Relaxed structures from a DFT study of Zn on La's site in La2O3 (P-3m1)

They can include metastable forms and reference structures, such as a clean host or a free molecule. Learned potentials proposed many of the starting structures, and made any amorphous part.

A periodic cell (La47O72Zn, charge -3), relaxed in HSE06:
120
Lattice="0 13.6321 0 11.8057 -6.816 0 0 -6.816 -12.254" pbc="T T T"
O 9.886 -10.279 -12.237
O 3.538 -7.079 -12.229
O 8.268 -7.079 -12.229
O 2.032 -3.425 -12.23
O 9.774 -3.425 -12.23
O 5.903 -2.871 -12.241
O 0.062 -0.047 -12.199
O 11.744 -0.047 -12.199
O 3.963 0.103 -12.246
O 7.843 0.103 -12.246
O 1.92 3.353 -12.237
La 5.903 -7.885 -10.817
La 3.938 -4.511 -10.781
La 7.868 -4.511 -10.781
La 11.801 -11.402 -10.743
La 9.845 -7.974 -10.739
La 1.954 -1.155 -10.749
La 9.852 -1.155 -10.749
La 5.903 -1.071 -10.717
La 0.005 2.23 -10.743
La 3.947 2.283 -10.719
La 7.859 2.283 -10.719
La 1.961 5.658 -10.739
O 7.821 -9.09 -10.067
O 1.99 -5.662 -10.074
O 9.816 -5.662 -10.074
O 0.023 -2.34 -10.084
O 3.931 -2.258 -10.057
O 7.875 -2.258 -10.058
O 11.783 -2.34 -10.084
O 1.992 1.124 -10.064
O 9.814 1.124 -10.064
O 3.985 4.542 -10.067
O 5.903 -5.612 -10.046
O 5.903 1.221 -10.037
O 5.903 -7.853 -8.379
O 9.842 -7.958 -8.274
O -0.001 -4.581 -8.297
O 3.921 -4.519 -8.307
O 7.885 -4.519 -8.307
O 1.904 -1.169 -8.344
O 9.902 -1.17 -8.344
O 0.002 2.235 -8.297
O 1.964 5.674 -8.274
O 5.903 -1.074 -8.213
O 3.944 2.275 -8.229
O 7.863 2.275 -8.229
La 11.784 -9.133 -7.658
La 9.823 -5.679 -7.658
La 5.903 -5.615 -7.668
La 0.022 4.499 -7.658
La 3.995 4.577 -7.66
La 7.811 4.577 -7.66
La 1.983 7.953 -7.658
La 3.912 -2.23 -7.643
La 7.895 -2.23 -7.643
La 1.983 1.091 -7.636
La 9.824 1.091 -7.636
La 5.903 1.174 -7.52
O 5.903 3.711 -6.286
O 3.673 -0.131 -6.246
O 8.134 -0.131 -6.246
O 7.872 -6.763 -6.142
O 11.783 -6.846 -6.094
O 1.918 -3.43 -6.131
O 5.903 -3.374 -6.131
O 9.888 -3.43 -6.131
O 1.948 3.379 -6.087
O 9.858 3.379 -6.087
O 0.023 6.786 -6.094
O 3.934 6.868 -6.142
O 5.903 1.155 -4.854
La 5.903 5.746 -4.667
La 9.832 -7.95 -4.613
La 3.919 -4.524 -4.619
La 7.887 -4.524 -4.619
La 1.919 -1.158 -4.65
La 5.903 -1.17 -4.612
La 9.887 -1.158 -4.65
La 0.015 2.248 -4.604
La 11.791 2.248 -4.604
La 3.886 2.302 -4.608
La 7.92 2.302 -4.608
La 1.974 5.682 -4.613
O 5.903 -5.6 -3.989
O 3.902 -2.262 -4.012
O 7.904 -2.262 -4.012
O 1.964 1.102 -3.979
O 9.843 1.102 -3.979
O 3.955 4.58 -4.016
O 7.851 4.58 -4.016
O 9.838 -5.681 -3.949
O 0.058 4.503 -3.949
O 11.748 4.503 -3.949
O 1.968 7.951 -3.949
O 5.903 -1.213 -2.291
O 3.874 2.324 -2.281
O 7.932 2.324 -2.281
O 5.903 5.769 -2.277
O 7.885 -4.515 -2.192
O 1.901 -1.174 -2.24
O 9.905 -1.174 -2.239
O 1.994 5.68 -2.16
O 9.813 5.68 -2.16
O 3.921 9.118 -2.192
O 0.025 2.24 -2.148
O 11.781 2.24 -2.148
La 4.011 4.526 -1.55
La 7.795 4.526 -1.55
La 9.825 -5.672 -1.505
La 3.943 -2.202 -1.549
La 7.863 -2.202 -1.549
La 2.051 1.097 -1.54
La 9.755 1.097 -1.54
La 0.032 4.519 -1.527
La 11.774 4.519 -1.527
La 1.981 7.96 -1.505
La 5.903 8.003 -1.535
Zn 5.903 1.192 -1.101
O 5.903 -3.365 -0.019

A periodic cell (La47O72Zn, charge -2, net moment 1 μB), relaxed in HSE06:
120
Lattice="0 13.6321 0 11.8057 -6.816 0 0 -6.816 -12.254" pbc="T T T"
O 9.991 -10.159 -12.192
O 5.75 -3.343 -12.192
O 1.967 3.24 -12.151
La 5.887 -7.963 -10.745
La 9.958 -7.928 -10.726
La 0.087 -4.487 -10.715
La 3.848 -4.487 -10.715
La 7.847 -4.528 -10.732
Zn 1.967 -1.149 -10.684
La 5.783 -1.112 -10.726
La 9.853 -1.147 -10.745
La 0.034 2.167 -10.717
La 3.901 2.167 -10.717
La 7.894 2.288 -10.732
La 1.968 5.638 -10.721
O 7.907 -9.06 -10.119
O 5.869 -5.671 -10.105
O 11.801 -2.319 -10.076
O 7.834 -2.244 -10.119
O 9.872 1.145 -10.105
O 3.94 4.497 -10.076
O 1.967 -5.753 -10.004
O 9.789 -5.658 -10.045
O 0.216 -2.163 -9.998
O 3.719 -2.163 -9.998
O 1.967 0.87 -9.993
O 5.952 1.158 -10.045
O 5.9 -7.956 -8.312
O 9.867 -7.956 -8.318
O 0.011 -4.535 -8.285
O 3.924 -4.535 -8.285
O 7.826 -4.514 -8.324
O 5.873 -1.14 -8.318
O 9.841 -1.14 -8.312
O 0.015 2.243 -8.293
O 3.92 2.243 -8.293
O 7.915 2.302 -8.324
O 1.968 5.611 -8.279
La 5.894 -5.676 -7.657
La 7.848 -2.255 -7.667
La 11.796 -2.304 -7.652
La 9.846 1.14 -7.657
La 3.945 4.512 -7.652
La 7.893 4.561 -7.667
La 11.775 -9.109 -7.611
La 9.806 -5.67 -7.623
La 3.966 -2.293 -7.612
La 1.967 1.141 -7.605
La 5.935 1.146 -7.623
La 1.967 7.903 -7.603
O 1.967 -1.16 -7.313
O 7.88 -6.798 -6.179
O 5.927 -3.384 -6.181
O 7.861 0.018 -6.179
O 9.814 3.432 -6.181
O 9.814 -3.416 -6.138
O 1.967 3.367 -6.136
O 5.927 3.4 -6.138
O 0.001 6.796 -6.128
O 3.934 6.795 -6.128
O 11.519 -6.674 -6.033
O 1.967 -3.74 -5.982
O 4.222 0.142 -6.033
La 1.967 -1.186 -4.689
La 9.842 -7.907 -4.623
La 3.879 -4.592 -4.587
La 11.776 -4.584 -4.602
La 7.859 -4.505 -4.589
La 5.899 -1.091 -4.623
La 9.854 -1.139 -4.599
La 3.965 2.232 -4.602
La 7.882 2.311 -4.589
La 1.968 5.619 -4.586
La 5.886 5.677 -4.599
La 0.056 9.04 -4.587
O 3.932 -2.278 -4.024
O 11.796 -2.29 -3.953
O 7.874 -2.242 -3.96
O 1.967 1.062 -4.033
O 9.82 1.137 -3.972
O 3.945 4.526 -3.953
O 7.867 4.574 -3.96
O 5.921 7.953 -3.973
O 0.003 11.354 -4.024
O 9.775 -5.655 -3.895
O 5.966 1.161 -3.895
O 1.967 7.845 -3.865
O 11.799 -4.56 -2.192
O 1.967 -1.244 -2.169
O 9.855 -1.16 -2.184
O 5.884 -1.13 -2.185
O 3.942 2.256 -2.192
O 1.968 5.61 -2.174
O 5.886 5.656 -2.184
O 9.857 5.686 -2.185
O 0.041 9.088 -2.183
O 3.894 9.088 -2.183
O 7.909 -4.472 -2.136
O 7.831 2.344 -2.136
La 9.839 -5.677 -1.497
La 3.948 -2.296 -1.529
La 7.865 -2.219 -1.51
La 1.967 1.074 -1.527
La 5.902 1.139 -1.497
La 9.83 1.15 -1.509
La 0.011 4.519 -1.466
La 3.924 4.519 -1.466
La 11.792 4.521 -1.529
La 7.876 4.597 -1.51
La 5.911 7.966 -1.509
La 1.967 7.873 -1.429
O 7.824 0.033 -0.057
O 11.467 0.21 -0.054
O 7.917 6.849 -0.057
O 4.274 7.026 -0.053
O 5.923 -3.368 -0.018
O 3.913 -0.084 -0.008
O 1.967 2.94 -0.035
O 9.818 3.448 -0.018
O 0.022 13.548 -0.008

A periodic cell (La47O72Zn, charge -1), relaxed in HSE06:
120
Lattice="0 13.6321 0 11.8057 -6.816 0 0 -6.816 -12.254" pbc="T T T"
O 4.213 -6.979 -12.163
O 7.898 -6.846 -12.217
O 9.822 -3.433 -12.238
O 1.967 -3.041 -12.181
O 11.528 -0.164 -12.163
O 7.842 -0.03 -12.217
O 0.023 0.058 -12.244
O 3.912 0.058 -12.244
O 5.919 3.383 -12.238
La 11.803 -11.348 -10.784
La 9.84 -7.951 -10.751
La 3.937 -4.532 -10.784
La 5.901 -1.135 -10.751
La 1.968 5.717 -10.806
La 5.904 -7.956 -10.744
La 7.874 -4.582 -10.742
La 11.786 -4.528 -10.736
La 1.968 -1.11 -10.74
La 9.837 -1.14 -10.744
La 7.867 2.234 -10.742
La 3.955 2.288 -10.736
O 1.967 -5.644 -10.163
O 7.912 -9.143 -10.105
O 11.786 -9.08 -10.062
O 5.902 -5.657 -10.058
O 9.847 -5.686 -10.075
O 3.955 -2.264 -10.062
O 7.828 -2.327 -10.105
O 5.894 1.13 -10.075
O 1.968 1.221 -10.07
O 9.839 1.159 -10.058
O 0.029 4.532 -10.064
O 3.906 4.532 -10.063
O 1.968 5.752 -8.362
O 5.916 -7.952 -8.277
O 9.799 -7.964 -8.326
O 7.871 -4.565 -8.286
O 0.003 -4.542 -8.316
O 3.932 -4.543 -8.316
O 11.799 -4.543 -8.26
O 1.968 -1.096 -8.254
O 5.941 -1.148 -8.326
O 9.825 -1.136 -8.277
O 3.942 2.273 -8.26
O 7.87 2.251 -8.286
La 11.784 -9.071 -7.661
La 5.89 -5.676 -7.651
La 3.957 -2.255 -7.661
La 7.877 -2.3 -7.658
La 9.851 1.14 -7.651
La 7.864 4.516 -7.658
La 0.037 4.573 -7.667
La 3.899 4.573 -7.667
La 1.968 7.988 -7.675
La 9.838 -5.711 -7.638
La 5.902 1.105 -7.638
La 1.968 1.169 -7.644
O 11.663 -6.88 -6.189
O 4.077 -0.064 -6.189
O 1.967 3.573 -6.234
O 7.892 -6.825 -6.076
O 1.967 -3.396 -6.127
O 5.9 -3.401 -6.119
O 9.824 -3.424 -6.091
O 7.849 -0.009 -6.076
O 5.917 3.392 -6.091
O 9.841 3.415 -6.119
O 0.015 6.824 -6.119
O 3.92 6.824 -6.119
La 11.77 -4.524 -4.681
La 1.968 -1.155 -4.689
La 3.971 2.293 -4.681
La 9.824 -7.956 -4.625
La 7.886 -4.561 -4.587
La 3.939 -4.524 -4.598
La 5.917 -1.14 -4.625
La 9.843 -1.142 -4.594
La 7.855 2.255 -4.587
La 11.802 2.292 -4.598
La 1.967 5.709 -4.637
La 5.898 5.674 -4.594
O 1.968 1.151 -4.409
O 3.905 -2.246 -3.959
O 0.005 4.517 -3.964
O 3.929 4.517 -3.964
O 1.967 7.989 -3.959
O 0.03 11.387 -3.959
O 9.874 -5.667 -3.94
O 7.892 -2.292 -3.941
O 5.867 1.149 -3.94
O 9.841 1.135 -3.943
O 7.849 4.524 -3.941
O 5.899 7.951 -3.943
Zn 1.967 1.143 -2.279
O 5.93 -1.151 -2.206
O 9.87 -1.154 -2.152
O 1.968 -0.852 -2.216
O 0.239 2.143 -2.21
O 3.696 2.143 -2.21
O 11.804 2.317 -2.168
O 1.967 5.722 -2.23
O 5.871 5.662 -2.152
O 9.811 5.665 -2.206
O 3.937 9.133 -2.168
O 7.904 -4.569 -2.144
O 7.836 2.247 -2.144
La 9.95 -5.701 -1.521
La 7.884 -2.284 -1.523
La 3.898 -2.172 -1.53
La 5.791 1.115 -1.521
La 9.848 1.141 -1.512
La 0.079 4.473 -1.531
La 3.856 4.474 -1.531
La 7.857 4.532 -1.523
La 1.968 7.978 -1.529
La 5.893 7.957 -1.512
La 0.037 11.46 -1.53
O 9.977 -3.482 -0.066
O 5.763 3.334 -0.066
O 1.967 10.382 -0.088

A periodic cell (La47O72Zn, net moment 1 μB), relaxed in HSE06:
120
Lattice="0 13.6321 0 11.8057 -6.816 0 0 -6.816 -12.254" pbc="T T T"
O 0.038 0.029 -12.251
O 3.897 0.03 -12.25
O 7.909 -6.843 -12.222
O 9.819 -3.433 -12.232
O 1.969 -3.28 -12.186
O 7.832 -0.027 -12.222
O 5.922 3.382 -12.232
O 4.229 -6.93 -12.124
O 11.511 -0.114 -12.125
La 11.757 -11.426 -10.765
La 9.857 -7.963 -10.763
La 3.984 -4.611 -10.766
La 5.884 -1.148 -10.763
La 1.968 5.714 -10.793
La 5.923 -7.955 -10.734
La 7.897 -4.579 -10.735
La 11.779 -4.503 -10.739
La 9.818 -1.139 -10.734
La 1.967 -1.009 -10.722
La 7.844 2.237 -10.735
La 3.962 2.313 -10.739
O 7.925 -9.14 -10.098
O 1.967 -5.655 -10.147
O 9.866 -5.69 -10.08
O 0.05 -2.293 -10.141
O 3.884 -2.293 -10.142
O 7.816 -2.324 -10.098
O 5.875 1.125 -10.08
O 1.968 1.211 -10.081
O 0.018 4.542 -10.064
O 3.918 4.542 -10.063
O 5.942 -5.667 -10.036
O 9.799 1.149 -10.036
O 9.842 -7.976 -8.351
O 5.899 -1.16 -8.351
O 1.968 5.741 -8.354
O 11.792 -11.375 -8.323
O 5.929 -7.953 -8.26
O 3.949 -4.559 -8.323
O 7.894 -4.561 -8.274
O 1.968 -1.069 -8.31
O 9.812 -1.137 -8.261
O 0.006 2.284 -8.264
O 3.929 2.284 -8.263
O 7.846 2.255 -8.274
La 0.003 -2.272 -7.684
La 3.932 -2.272 -7.685
La 7.851 -2.295 -7.661
La 7.89 4.52 -7.661
La 0.026 4.582 -7.66
La 3.909 4.582 -7.66
La 1.968 7.98 -7.671
La 5.913 -5.673 -7.635
La 9.86 -5.717 -7.643
La 5.881 1.099 -7.643
La 9.828 1.143 -7.635
La 1.967 1.174 -7.62
O 11.705 -6.88 -6.196
O 1.968 -3.373 -6.172
O 4.036 -0.065 -6.196
O 1.967 3.575 -6.184
O 7.924 -6.825 -6.082
O 5.883 -3.387 -6.132
O 9.841 -3.418 -6.07
O 7.817 -0.009 -6.083
O 5.9 3.398 -6.07
O 9.858 3.429 -6.133
O 0.019 6.825 -6.114
O 3.916 6.825 -6.114
La 11.783 -4.496 -4.667
La 1.968 -1.14 -4.681
La 3.959 2.319 -4.667
La 9.844 -7.95 -4.623
La 3.948 -4.523 -4.596
La 7.91 -4.549 -4.59
La 5.897 -1.134 -4.623
La 9.818 -1.129 -4.62
La 7.831 2.268 -4.59
La 11.793 2.293 -4.596
La 1.968 5.711 -4.624
La 5.923 5.687 -4.619
O 1.968 1.163 -4.362
O 9.828 1.15 -3.958
O 5.913 7.966 -3.958
O 9.901 -5.656 -3.928
O 7.874 -2.281 -3.946
O 11.788 -2.268 -3.948
O 3.893 -2.247 -3.947
O 5.84 1.16 -3.928
O 3.953 4.548 -3.948
O 7.867 4.535 -3.947
O 1.968 7.987 -3.949
O 0.042 11.385 -3.947
Zn 1.968 1.153 -2.257
O 7.91 -4.558 -2.153
O 5.912 -1.141 -2.196
O 9.843 -1.133 -2.17
O 1.968 -0.841 -2.182
O 0.261 2.198 -2.151
O 3.675 2.198 -2.151
O 7.831 2.258 -2.153
O 11.799 2.319 -2.161
O 1.968 5.687 -2.175
O 5.898 5.683 -2.17
O 9.829 5.675 -2.196
O 3.942 9.135 -2.161
La 11.794 -2.281 -1.561
La 3.947 4.534 -1.562
La 9.951 -5.686 -1.515
La 7.864 -2.274 -1.523
La 3.893 -2.169 -1.527
La 5.79 1.13 -1.515
La 9.828 1.162 -1.521
La 7.877 4.542 -1.523
La 1.968 7.981 -1.53
La 5.913 7.978 -1.521
La 0.042 11.463 -1.527
O 9.95 -3.462 -0.073
O 5.792 3.354 -0.073
O 1.968 10.373 -0.073

A periodic cell (La47O72Zn, charge +1, net moment 2 μB), relaxed in HSE06:
120
Lattice="0 13.6321 0 11.8057 -6.816 0 0 -6.816 -12.254" pbc="T T T"
O 5.919 -10.216 -12.233
O 4.025 -6.886 -12.155
O 7.865 -6.849 -12.227
O 9.82 -3.447 -12.229
O 1.937 -3.264 -12.156
O 0.029 0.038 -12.228
O 7.838 -0.022 -12.218
O 11.55 -0.146 -12.074
La 11.756 -11.432 -10.757
La 9.897 -7.969 -10.765
La 5.897 -1.128 -10.751
La 3.956 2.346 -10.753
La 1.865 5.708 -10.77
La 6.019 -8.003 -10.716
La 7.879 -4.581 -10.742
La 3.952 -4.519 -10.717
La 11.764 -4.525 -10.731
La 9.807 -1.153 -10.72
La 1.984 -0.991 -10.707
La 7.862 2.224 -10.739
O 7.928 -9.13 -10.104
O 5.878 -5.705 -10.107
O 9.846 -5.705 -10.083
O 1.974 -5.65 -10.128
O 0.078 -2.296 -10.141
O 3.902 -2.261 -10.102
O 7.808 -2.331 -10.09
O 5.875 1.147 -10.098
O 1.975 1.226 -10.075
O 3.929 4.628 -10.144
O 11.787 -2.301 -10.033
O 9.8 1.135 -10.031
O 9.863 -7.989 -8.354
O 11.79 -11.377 -8.313
O 5.958 -7.97 -8.308
O 7.861 -4.583 -8.303
O 3.948 -4.535 -8.31
O 1.978 -1.053 -8.287
O 5.907 -1.136 -8.335
O 3.937 2.328 -8.307
O 7.858 2.262 -8.279
O 1.937 5.728 -8.349
O 11.799 -4.55 -8.247
O 9.799 -1.146 -8.245
La 5.9 -5.693 -7.652
La 0.024 -2.274 -7.675
La 7.839 -2.311 -7.652
La 3.945 -2.249 -7.653
La 5.885 1.128 -7.652
La 3.908 4.608 -7.684
La 1.959 7.975 -7.665
La 9.839 -5.726 -7.642
La 9.83 1.132 -7.628
La 1.979 1.202 -7.626
La 7.913 4.521 -7.637
La 0.001 4.565 -7.634
O 1.96 -3.375 -6.167
O 4.052 -0.01 -6.173
O 2 3.549 -6.188
O 3.945 6.797 -6.152
O 11.706 -6.88 -6.149
O 7.918 -6.844 -6.109
O 5.892 -3.39 -6.136
O 9.804 -3.439 -6.077
O 7.814 0.011 -6.054
O 5.896 3.404 -6.074
O 9.847 3.427 -6.113
O 0.014 6.814 -6.111
La 11.772 -4.534 -4.663
La 1.962 -1.134 -4.671
La 3.961 2.311 -4.669
La 9.855 -7.955 -4.612
La 3.953 -4.542 -4.617
La 7.9 -4.544 -4.588
La 5.899 -1.109 -4.609
La 9.812 -1.13 -4.609
La 7.86 2.272 -4.602
La 1.961 5.681 -4.619
La 5.924 5.669 -4.613
La 0.002 9.101 -4.597
O 1.978 1.163 -4.316
O 3.898 -2.267 -3.961
O 11.782 -2.294 -3.96
O 1.98 7.96 -3.964
O 5.913 7.952 -3.96
O 9.881 -5.663 -3.917
O 7.854 -2.271 -3.929
O 9.842 1.143 -3.95
O 5.858 1.186 -3.899
O 3.951 4.522 -3.919
O 7.873 4.538 -3.938
O 0.056 11.381 -3.93
O 5.875 -1.115 -2.152
O 9.845 -1.142 -2.158
Zn 1.959 1.146 -2.232
O 7.857 2.263 -2.153
O 1.955 5.665 -2.175
O 5.9 5.678 -2.162
O 9.844 5.674 -2.177
O 0.007 9.12 -2.165
O 3.943 9.108 -2.174
O 7.904 -4.558 -2.143
O 1.999 -0.855 -2.147
O 0.239 2.172 -2.149
O 3.677 2.15 -2.024
La 3.885 -2.255 -1.567
La 11.792 -2.315 -1.567
La 9.939 -5.691 -1.509
La 7.854 -2.271 -1.52
La 5.877 1.178 -1.532
La 9.855 1.156 -1.519
La 3.949 4.539 -1.541
La 7.888 4.551 -1.514
La 1.966 7.952 -1.533
La 5.921 7.958 -1.525
La 0.049 11.443 -1.518
O 5.817 3.372 -0.063
O 1.963 10.347 -0.072
O 9.948 -3.472 -0.05
O 3.886 6.828 -0.006

A periodic cell (La47O72Zn, charge +2, net moment 3 μB), relaxed in HSE06:
120
Lattice="0 13.6321 0 11.8057 -6.816 0 0 -6.816 -12.254" pbc="T T T"
O 7.874 -6.847 -12.215
O 9.835 -3.402 -12.233
O 0.036 0.035 -12.237
O 3.897 0.034 -12.237
O 7.864 -0.031 -12.215
O 5.905 3.414 -12.233
O 4.053 -6.877 -12.139
O 1.966 -3.25 -12.147
O 11.685 -0.06 -12.139
La 9.877 -7.945 -10.758
La 5.862 -1.128 -10.758
La 11.785 -11.336 -10.715
La 6.023 -8.026 -10.706
La 7.854 -4.602 -10.748
La 3.954 -4.519 -10.715
La 11.769 -4.502 -10.743
La 9.716 -1.21 -10.706
La 1.967 -0.975 -10.699
La 7.885 2.214 -10.748
La 3.97 2.315 -10.743
La 1.966 5.675 -10.723
O 7.931 -9.142 -10.101
O 1.967 -5.66 -10.128
O 5.869 -5.726 -10.108
O 9.841 -5.679 -10.097
O 0.057 -2.259 -10.106
O 3.877 -2.259 -10.106
O 7.808 -2.326 -10.101
O 11.785 -2.224 -10.103
O 5.898 1.137 -10.097
O 9.87 1.09 -10.109
O 1.967 1.234 -10.068
O 3.953 4.593 -10.103
O 11.795 -11.352 -8.308
O 5.968 -7.981 -8.298
O 9.847 -7.963 -8.344
O 7.842 -4.578 -8.31
O 3.944 -4.536 -8.307
O 11.79 -4.514 -8.284
O 9.771 -1.165 -8.297
O 5.892 -1.147 -8.344
O 1.967 -1.041 -8.274
O 7.897 2.238 -8.311
O 3.948 2.302 -8.285
O 1.966 5.71 -8.338
La 9.83 -5.7 -7.65
La 0.008 -2.247 -7.651
La 3.926 -2.247 -7.651
La 11.801 -2.234 -7.651
La 5.909 1.117 -7.65
La 3.938 4.582 -7.652
La 1.967 7.969 -7.663
La 5.89 -5.707 -7.649
La 7.817 -2.312 -7.633
La 9.849 1.109 -7.649
La 1.967 1.219 -7.627
La 7.922 4.504 -7.633
O 1.966 -3.367 -6.157
O 11.789 -0.02 -6.158
O 1.967 3.524 -6.184
O 3.95 6.796 -6.158
O 7.914 -6.825 -6.085
O 11.694 -6.844 -6.139
O 5.891 -3.384 -6.115
O 9.806 -3.424 -6.092
O 4.044 -0.028 -6.139
O 7.825 -0.009 -6.084
O 5.933 3.392 -6.092
O 9.847 3.432 -6.115
La 11.775 -4.533 -4.665
La 1.966 -1.131 -4.668
La 3.964 2.283 -4.665
La 9.854 -7.932 -4.603
La 3.938 -4.541 -4.618
La 7.87 -4.538 -4.602
La 5.885 -1.116 -4.603
La 9.806 -1.141 -4.609
La 7.869 2.278 -4.602
La 11.801 2.275 -4.618
La 1.966 5.661 -4.619
La 5.933 5.675 -4.609
O 1.966 1.155 -4.284
O 9.842 1.135 -3.955
O 1.967 7.943 -3.982
O 5.897 7.951 -3.955
O 9.865 -5.635 -3.907
O 3.876 -2.262 -3.933
O 7.848 -2.268 -3.927
O 11.782 -2.304 -3.943
O 5.874 1.181 -3.907
O 3.957 4.512 -3.943
O 7.89 4.548 -3.927
O 0.056 11.37 -3.933
O 9.84 -1.142 -2.156
Zn 1.966 1.152 -2.218
O 1.966 5.653 -2.177
O 5.899 5.674 -2.157
O 0.005 9.102 -2.179
O 3.928 9.102 -2.179
O 7.875 -4.548 -2.145
O 5.867 -1.115 -2.145
O 1.966 -0.844 -2.056
O 0.236 2.15 -2.068
O 3.696 2.149 -2.066
O 7.864 2.268 -2.145
O 9.872 5.701 -2.145
La 3.887 -2.268 -1.55
La 11.788 -2.303 -1.557
La 3.951 4.513 -1.557
La 9.865 -5.639 -1.538
La 7.843 -2.259 -1.518
La 9.846 1.14 -1.526
La 5.873 1.177 -1.538
La 7.896 4.557 -1.518
La 1.967 7.933 -1.537
La 5.893 7.956 -1.526
La 0.046 11.364 -1.55
O 1.967 10.324 -0.061
O 9.933 -3.454 -0.045
O 5.805 3.362 -0.045

A periodic cell (La47O72Zn, charge +1, net moment 2 μB), relaxed in HSE06:
120
Lattice="0 13.6321 0 11.8057 -6.816 0 0 -6.816 -12.254" pbc="T T T"
O 7.903 -6.835 -12.223
O 9.822 -3.397 -12.238
O 1.996 -3.26 -12.161
O 11.715 -0.067 -12.161
O 3.906 0.04 -12.233
O 7.876 -0.03 -12.232
O 5.92 3.373 -12.234
O 4.19 -6.96 -12.08
La 9.844 -7.941 -10.756
La 3.984 -4.613 -10.762
La 11.785 -4.467 -10.758
La 5.844 -1.15 -10.77
La 2.07 5.711 -10.775
La 11.788 -11.332 -10.722
La 5.933 -7.966 -10.725
La 7.879 -4.589 -10.744
La 9.721 -1.184 -10.721
La 1.95 -0.988 -10.712
La 7.862 2.238 -10.747
La 3.977 2.294 -10.736
O 7.933 -9.144 -10.095
O 9.865 -5.666 -10.103
O 1.961 -5.647 -10.134
O 0.033 -2.258 -10.107
O 3.857 -2.293 -10.145
O 7.813 -2.311 -10.109
O 5.894 1.114 -10.088
O 9.862 1.114 -10.112
O 1.96 1.229 -10.08
O 0.006 4.632 -10.149
O 5.94 -5.678 -10.036
O 3.953 4.518 -10.038
O 5.878 -1.17 -8.359
O 1.998 5.731 -8.354
O 11.792 -11.348 -8.315
O 9.834 -7.949 -8.34
O 3.95 -4.557 -8.319
O 7.883 -4.551 -8.284
O 11.804 -4.485 -8.312
O 9.783 -1.151 -8.313
O 1.957 -1.05 -8.292
O 7.879 2.236 -8.308
O 3.942 2.269 -8.252
O 5.942 -7.959 -8.25
La 11.796 -9.062 -7.658
La 9.856 -5.685 -7.657
La 3.911 -2.271 -7.68
La 9.84 1.126 -7.657
La 7.902 4.508 -7.657
La 0.027 4.611 -7.689
La 1.976 7.978 -7.67
La 5.911 -5.681 -7.633
La 7.828 -2.292 -7.642
La 5.902 1.093 -7.647
La 1.955 1.206 -7.631
La 3.934 4.568 -7.639
O 11.688 -6.823 -6.178
O 1.975 -3.372 -6.172
O 4.035 -0.06 -6.155
O 11.795 -0.016 -6.157
O 1.935 3.553 -6.194
O 7.927 -6.802 -6.059
O 5.893 -3.386 -6.118
O 9.845 -3.408 -6.079
O 7.823 -0.025 -6.114
O 5.937 3.38 -6.082
O 9.849 3.429 -6.141
O 3.921 6.817 -6.116
La 11.779 -4.502 -4.674
La 1.972 -1.13 -4.676
La 3.968 2.285 -4.668
La 9.842 -7.922 -4.614
La 3.933 -4.528 -4.602
La 7.88 -4.541 -4.607
La 5.886 -1.136 -4.617
La 9.816 -1.144 -4.618
La 7.841 2.275 -4.593
La 11.787 2.277 -4.622
La 1.974 5.684 -4.624
La 5.928 5.689 -4.615
O 1.957 1.166 -4.321
O 9.828 1.139 -3.965
O 3.959 4.525 -3.966
O 1.955 7.964 -3.969
O 5.898 7.962 -3.955
O 0.036 11.368 -3.967
O 9.882 -5.627 -3.905
O 7.868 -2.275 -3.943
O 11.789 -2.291 -3.924
O 3.878 -2.247 -3.935
O 5.859 1.157 -3.922
O 7.887 4.548 -3.934
O 7.883 -4.55 -2.158
O 5.897 -1.139 -2.182
O 9.841 -1.135 -2.166
O 1.936 -0.852 -2.152
Zn 1.976 1.149 -2.237
O 3.695 2.175 -2.154
O 11.797 2.295 -2.179
O 1.98 5.668 -2.18
O 5.896 5.677 -2.163
O 9.865 5.704 -2.157
O 3.928 9.124 -2.17
O 7.836 2.261 -2.148
O 0.257 2.153 -2.03
La 3.949 4.505 -1.572
La 0.05 11.38 -1.572
La 9.864 -5.635 -1.538
La 7.852 -2.262 -1.519
La 11.791 -2.275 -1.546
La 3.886 -2.186 -1.523
La 5.802 1.128 -1.514
La 9.82 1.145 -1.53
La 7.887 4.548 -1.525
La 1.968 7.955 -1.538
La 5.886 7.975 -1.524
O 9.924 -3.441 -0.068
O 5.792 3.348 -0.055
O 1.971 10.35 -0.077
O 0.049 6.832 -0.011
